Relaxed surfaces of YCoB4 (Pbam)

Miller indices refer to the conventional cell with roughly a = 5.9 Å, b = 11.3 Å, c = 3.4 Å. A slab's termination, or an adsorbate's site, needn't be the most stable one. Unless it was free, the lattice is the bulk crystal's, which may come from another functional.

A (041) slab (64 B, 16 Co and 16 Y atoms), relaxed in r2SCAN:
96
Lattice="5.889 0 0 0 17.735 0 0 0 23.0068" pbc="T T F"
B 1.556 6.258 7.827
B 1.388 15.125 7.827
Y 0.73 3.679 7.908
B 5.828 6.236 7.862
Y 2.214 12.547 7.908
B 3.005 15.104 7.862
B 2.289 1.645 8.004
B 0.656 10.513 8.004
Co 0.737 8.155 8.114
Co 2.208 17.023 8.114
B 5.099 1.58 8.157
B 3.734 10.447 8.158
Y 3.694 7.701 8.305
Y 5.14 16.569 8.305
B 0.796 1.084 8.423
B 2.148 9.952 8.423
B 3.65 0.944 8.553
Co 3.746 3.117 8.628
B 2.811 5.257 8.62
B 5.184 9.811 8.553
Co 5.088 11.985 8.629
B 0.134 14.125 8.62
B 4.59 5.24 8.693
B 4.243 14.108 8.693
B 1.684 8.824 9.809
B 1.261 17.691 9.809
B 2.288 4.199 9.915
B 5.738 8.756 9.879
B 0.657 13.067 9.915
B 3.096 17.623 9.879
B 5.059 4.127 10.071
B 3.775 12.994 10.071
Co 2.163 1.948 10.163
Co 0.782 10.816 10.163
Y 0.74 6.263 10.281
Y 2.204 15.13 10.281
Y 5.137 1.48 10.689
B 0.833 3.665 10.656
Co 3.733 5.814 10.67
Y 3.697 10.347 10.689
B 2.112 12.533 10.657
Co 5.101 14.681 10.67
B 3.579 3.565 10.803
B 5.254 12.432 10.803
B 2.811 7.86 10.892
B 0.133 16.727 10.892
B 4.608 7.822 10.959
B 4.226 16.69 10.959
B 1.281 2.573 12.047
B 1.663 11.441 12.047
B 3.078 2.536 12.115
B 5.756 11.403 12.115
B 2.31 6.831 12.204
B 0.635 15.698 12.204
Y 2.192 0.048 12.318
Co 2.156 4.582 12.337
Y 0.752 8.916 12.318
Co 0.788 13.449 12.337
B 5.056 6.73 12.35
B 3.777 15.598 12.35
Y 5.149 4.133 12.726
Y 3.685 13 12.726
Co 3.726 8.447 12.844
Co 5.107 17.315 12.843
B 0.83 6.269 12.936
B 2.114 15.136 12.936
B 0.151 1.64 13.128
B 3.601 6.196 13.092
B 2.793 10.507 13.128
B 5.232 15.064 13.092
B 4.205 1.572 13.197
B 4.628 10.439 13.198
B 1.299 5.155 14.314
B 1.646 14.023 14.314
B 3.078 5.138 14.387
Co 2.143 7.278 14.378
B 5.755 14.006 14.387
Co 0.801 16.146 14.378
B 0.705 0.584 14.454
B 2.239 9.452 14.454
B 3.741 0.444 14.584
B 5.093 9.311 14.584
Y 2.195 2.694 14.702
Y 0.749 11.562 14.702
B 0.79 8.816 14.849
B 2.155 17.683 14.849
Co 5.152 2.24 14.893
Co 3.681 11.108 14.893
B 3.6 8.751 15.003
B 5.233 17.618 15.003
B 0.061 4.159 15.145
Y 5.159 6.716 15.098
B 2.884 13.027 15.145
Y 3.675 15.584 15.098
B 4.333 4.138 15.179
B 4.501 13.005 15.18

A (041) slab with O added as an adsorbate (64 B, 16 Co, 1 O and 16 Y atoms, net moment 0.6 μB), relaxed in r2SCAN with the first 48 atoms held:
97
Lattice="5.889 0 0 0 17.735 0 0 0 23.0068" pbc="T T F"
B 5.828 6.236 6.612
B 1.557 6.258 6.577
B 1.388 15.125 6.577
B 3.005 15.103 6.612
Y 0.73 3.679 6.658
Y 2.214 12.546 6.658
B 2.289 1.645 6.754
B 0.656 10.513 6.754
B 5.099 1.58 6.907
Co 0.737 8.155 6.864
B 3.734 10.447 6.907
Co 2.208 17.022 6.864
Y 3.694 7.701 7.055
Y 5.14 16.568 7.055
B 0.796 1.084 7.172
B 2.148 9.952 7.173
B 3.65 0.944 7.303
B 5.184 9.811 7.303
Co 3.746 3.117 7.378
B 4.59 5.24 7.443
B 2.811 5.257 7.37
Co 5.088 11.985 7.378
B 0.134 14.125 7.37
B 4.243 14.107 7.443
B 1.684 8.824 8.559
B 5.738 8.756 8.629
B 3.096 17.623 8.629
B 1.26 17.691 8.559
B 2.288 4.199 8.665
B 0.657 13.066 8.665
B 5.059 4.127 8.821
B 3.775 12.994 8.821
Co 2.163 1.948 8.913
Co 0.782 10.816 8.913
Y 0.74 6.263 9.031
Y 2.204 15.13 9.031
Y 5.137 1.48 9.439
B 0.832 3.665 9.406
Co 3.733 5.814 9.42
Y 3.697 10.347 9.439
B 2.112 12.533 9.406
Co 5.101 14.681 9.42
B 3.579 3.565 9.552
B 2.811 7.86 9.642
B 5.254 12.432 9.552
B 0.133 16.727 9.642
B 4.608 7.822 9.709
B 4.226 16.69 9.709
B 1.28 2.57 10.794
B 1.66 11.441 10.788
B 3.077 2.534 10.861
B 5.752 11.407 10.857
B 2.307 6.833 10.964
B 0.635 15.7 10.956
Y 2.192 0.047 11.065
Co 2.156 4.57 11.075
B 5.053 6.745 11.113
Y 0.75 8.919 11.06
Co 0.788 13.451 11.084
B 3.775 15.6 11.104
Y 5.153 4.133 11.468
Y 3.684 13 11.474
Co 3.732 8.429 11.632
Co 5.105 17.315 11.592
B 0.831 6.28 11.71
B 2.116 15.14 11.687
B 3.604 6.184 11.827
B 5.23 15.066 11.843
B 0.15 1.636 11.874
B 4.202 1.569 11.942
B 2.783 10.503 11.874
B 4.634 10.452 11.935
B 1.295 5.122 13.059
B 3.07 5.09 13.082
B 2.262 9.461 13.146
B 1.648 14.024 13.066
B 5.757 14.012 13.141
Co 0.798 16.143 13.126
B 0.702 0.578 13.197
Co 2.107 7.222 13.158
B 5.087 9.324 13.218
B 3.738 0.44 13.329
Y 0.747 11.551 13.443
Y 2.188 2.678 13.456
B 0.783 8.824 13.544
Co 5.146 2.222 13.637
B 2.15 17.677 13.595
Co 3.689 11.138 13.662
Y 3.673 15.589 13.848
B 5.23 17.618 13.754
B 0.056 4.137 13.883
B 4.328 4.108 13.909
Y 5.121 6.696 13.908
B 2.882 13.039 13.898
B 4.508 13.02 13.935
B 3.599 8.813 13.975
O 3.391 7.735 14.798

A (041) slab with S added as an adsorbate (64 B, 16 Co, 1 S and 16 Y atoms, net moment 0.2 μB), relaxed in r2SCAN with the first 48 atoms held:
97
Lattice="5.889 0 0 0 17.735 0 0 0 23.0068" pbc="T T F"
B 5.828 6.236 6.612
B 1.557 6.258 6.577
B 1.388 15.125 6.577
B 3.005 15.103 6.612
Y 0.73 3.679 6.658
Y 2.214 12.546 6.658
B 2.289 1.645 6.754
B 0.656 10.513 6.754
B 5.099 1.58 6.907
Co 0.737 8.155 6.864
B 3.734 10.447 6.907
Co 2.208 17.022 6.864
Y 3.694 7.701 7.055
Y 5.14 16.568 7.055
B 0.796 1.084 7.172
B 2.148 9.952 7.173
B 3.65 0.944 7.303
B 5.184 9.811 7.303
Co 3.746 3.117 7.378
B 4.59 5.24 7.443
B 2.811 5.257 7.37
Co 5.088 11.985 7.378
B 0.134 14.125 7.37
B 4.243 14.107 7.443
B 1.684 8.824 8.559
B 5.738 8.756 8.629
B 3.096 17.623 8.629
B 1.26 17.691 8.559
B 2.288 4.199 8.665
B 0.657 13.066 8.665
B 5.059 4.127 8.821
B 3.775 12.994 8.821
Co 2.163 1.948 8.913
Co 0.782 10.816 8.913
Y 0.74 6.263 9.031
Y 2.204 15.13 9.031
Y 5.137 1.48 9.439
B 0.832 3.665 9.406
Co 3.733 5.814 9.42
Y 3.697 10.347 9.439
B 2.112 12.533 9.406
Co 5.101 14.681 9.42
B 3.579 3.565 9.552
B 2.811 7.86 9.642
B 5.254 12.432 9.552
B 0.133 16.727 9.642
B 4.608 7.822 9.709
B 4.226 16.69 9.709
B 1.282 2.577 10.788
B 1.663 11.437 10.793
B 3.078 2.543 10.867
B 5.755 11.4 10.859
B 2.309 6.832 10.954
B 0.642 15.702 10.97
Y 2.197 0.049 11.056
Co 2.154 4.585 11.083
B 5.057 6.733 11.101
Y 0.753 8.914 11.065
Co 0.788 13.435 11.072
B 3.78 15.603 11.101
Y 5.149 4.138 11.471
Y 3.682 13 11.465
Co 3.728 8.448 11.591
Co 5.104 17.302 11.644
B 0.829 6.272 11.685
B 2.116 15.137 11.692
B 3.602 6.199 11.841
B 5.234 15.051 11.831
B 0.153 1.644 11.869
B 4.196 1.591 11.947
B 4.631 10.435 11.942
B 2.792 10.503 11.873
B 0.678 0.592 13.135
B 3.076 5.145 13.136
B 1.297 5.16 13.064
Co 2.145 7.276 13.125
B 1.651 13.994 13.051
B 5.758 13.961 13.084
B 2.241 9.447 13.198
Co 0.85 16.067 13.174
B 3.756 0.458 13.283
B 5.094 9.308 13.33
Y 2.193 2.69 13.452
Y 0.756 11.548 13.454
B 2.163 17.718 13.538
B 0.793 8.81 13.596
Co 3.686 11.094 13.632
Co 5.149 2.273 13.654
Y 5.159 6.723 13.85
B 3.602 8.752 13.753
B 4.327 4.149 13.929
B 0.061 4.172 13.894
B 2.885 13.005 13.879
B 4.503 12.974 13.905
Y 3.684 15.571 13.891
B 5.239 0.013 14.002
S 5.761 16.499 15.265
